Relaxed structures: Cccm SrGa2Te4(010) on P-3m1 MgBr2(0001)

1 cell of SrGa2Te4(010) on 6 of MgBr2(0001), with [100] along [1-100]; the film is strained by −1.5% and −2.1% in the plane and +1.3% along its normal. The learned potential PET-MAD placed the film on the substrate, for up to three pairs of terminations. DFT then relaxed up to 6 Å on each side of the interface, with the rest of the substrate held and the rest of the film rigid, and the same atoms of each slab alone.

The interface (36 Br, 16 Ga, 18 Mg, 8 Sr and 32 Te atoms), relaxed in r2SCAN+rVV10:
110
Lattice="0 6.6227 0 -11.4709 0 0 0 0 53.76" pbc="T T F"
Br -9.557 1.105 6.523
Br -5.733 1.105 6.523
Br -1.91 1.105 6.523
Br -11.469 4.416 6.523
Br -7.645 4.416 6.523
Br -3.821 4.416 6.523
Mg -7.647 0.002 8.026
Mg -3.823 0.002 8.026
Mg 0 0.002 8.026
Mg -9.559 3.314 8.026
Mg -5.735 3.314 8.026
Mg -1.912 3.314 8.026
Br -11.468 2.209 9.521
Br -7.645 2.209 9.521
Br -3.821 2.209 9.521
Br -9.557 5.52 9.521
Br -5.733 5.52 9.521
Br -1.909 5.52 9.521
Br -9.559 1.104 12.781
Br -5.735 1.104 12.781
Br -1.912 1.104 12.781
Br -7.647 4.415 12.781
Br -3.824 4.415 12.781
Br 0 4.415 12.781
Mg -7.647 0 14.278
Mg -3.824 0 14.278
Mg 0 0 14.278
Mg -9.559 3.311 14.278
Mg -5.735 3.311 14.278
Mg -1.912 3.311 14.278
Br -7.647 2.208 15.776
Br -3.824 2.208 15.776
Br 0 2.208 15.776
Br -9.559 5.519 15.776
Br -5.735 5.519 15.776
Br -1.912 5.519 15.776
Br -9.575 1.062 18.986
Br -5.712 1.084 18.974
Br -1.893 1.115 18.997
Br -7.627 4.354 18.979
Br -3.82 4.414 19.032
Br -0.001 4.426 19.02
Mg -7.635 6.6 20.398
Mg -3.767 0.007 20.505
Mg -0.042 0.002 20.547
Mg -9.567 3.258 20.465
Mg -5.713 3.261 20.509
Mg -1.902 3.317 20.556
Br -11.451 2.209 22.005
Br -7.644 2.166 22.005
Br -3.82 2.172 22
Br -9.499 5.462 21.964
Br -5.776 5.53 21.975
Br -1.911 5.516 22.049
Sr -7.654 5.428 24.873
Te -10.552 0.326 25.259
Te -4.754 3.916 25.256
Te -2.72 0.526 27.224
Ga -10.592 2.042 27.241
Ga -4.713 2.194 27.236
Te -1.114 3.71 27.228
Te -6.756 0.524 27.392
Te -8.548 3.711 27.394
Ga -10.612 5.374 27.4
Ga -4.693 5.485 27.4
Te -10.523 0.467 29.375
Te -4.781 3.766 29.372
Sr -7.651 2.115 30.26
Sr -1.916 2.118 30.258
Te -4.792 0.522 31.162
Te -10.511 3.712 31.163
Ga -10.523 5.429 33.139
Ga -4.775 5.423 33.138
Te -8.481 0.455 33.22
Te -1.087 0.47 33.217
Te -6.821 3.783 33.216
Te -2.744 3.762 33.218
Ga -10.515 2.114 33.293
Ga -4.788 2.117 33.293
Te -4.777 0.4 35.267
Te -10.528 3.835 35.267
Sr -7.651 5.426 36.177
Sr -1.916 5.429 36.176
Te -10.511 0.401 37.081
Te -4.792 3.833 37.08
Te -6.821 0.471 39.133
Te -2.744 0.451 39.135
Ga -10.523 2.118 39.057
Ga -4.775 2.112 39.055
Te -8.481 3.767 39.138
Te -1.087 3.781 39.134
Ga -10.515 5.425 39.21
Ga -4.788 5.428 39.21
Te -10.528 0.524 41.184
Te -4.777 3.712 41.185
Sr -7.651 2.115 42.094
Sr -1.916 2.118 42.093
Te -4.786 0.444 42.973
Te -10.512 3.789 42.977
Te -0.999 0.569 44.903
Te -2.825 3.66 44.916
Ga -4.884 5.35 44.951
Ga -10.408 5.501 44.958
Te -8.44 0.546 45.112
Ga -4.876 2 45.122
Ga -10.423 2.23 45.123
Te -6.857 3.689 45.095
Te -4.831 0.281 47.131
Te -10.486 3.949 47.135
Sr -1.919 5.44 47.298

The strained slab of Cccm SrGa2Te4(010) alone (16 Ga, 8 Sr and 32 Te atoms), relaxed in r2SCAN+rVV10:
56
Lattice="0 6.6227 0 -11.4709 0 0 0 0 35.84" pbc="T T F"
Sr -7.646 5.42 6.734
Te -10.548 0.286 6.947
Te -4.747 3.924 6.946
Ga -10.59 2.006 8.947
Ga -4.7 2.205 8.947
Te -2.71 0.53 8.969
Te -1.109 3.682 8.972
Ga -10.618 5.356 9.119
Ga -4.67 5.477 9.117
Te -6.732 0.528 9.175
Te -8.557 3.683 9.173
Te -10.522 0.448 11.093
Te -4.769 3.764 11.092
Sr -7.646 2.104 12.004
Sr -1.91 2.107 12.003
Te -4.787 0.511 12.907
Te -10.506 3.702 12.908
Ga -10.517 5.419 14.884
Ga -4.77 5.412 14.882
Te -8.476 0.444 14.965
Te -1.081 0.459 14.962
Ga -10.509 2.103 15.038
Ga -4.782 2.106 15.037
Te -6.815 3.772 14.96
Te -2.739 3.752 14.962
Te -4.771 0.39 17.012
Te -10.522 3.824 17.012
Sr -7.646 5.415 17.921
Sr -1.91 5.418 17.92
Te -10.506 0.39 18.825
Te -4.787 3.823 18.824
Ga -10.517 2.107 20.801
Ga -4.77 2.101 20.8
Te -2.739 0.44 20.88
Te -6.815 0.461 20.878
Te -8.476 3.756 20.882
Te -1.081 3.771 20.879
Ga -10.509 5.415 20.955
Ga -4.782 5.417 20.955
Te -10.522 0.513 22.929
Te -4.771 3.701 22.929
Sr -7.646 2.104 23.839
Sr -1.91 2.107 23.838
Te -4.78 0.433 24.718
Te -10.506 3.779 24.722
Te -0.993 0.558 26.648
Te -2.819 3.65 26.66
Ga -4.879 5.339 26.696
Ga -10.403 5.49 26.702
Te -6.851 3.679 26.84
Te -8.434 0.535 26.856
Ga -4.87 1.989 26.867
Ga -10.417 2.219 26.868
Te -4.825 0.27 28.876
Te -10.481 3.938 28.879
Sr -1.913 5.429 29.043
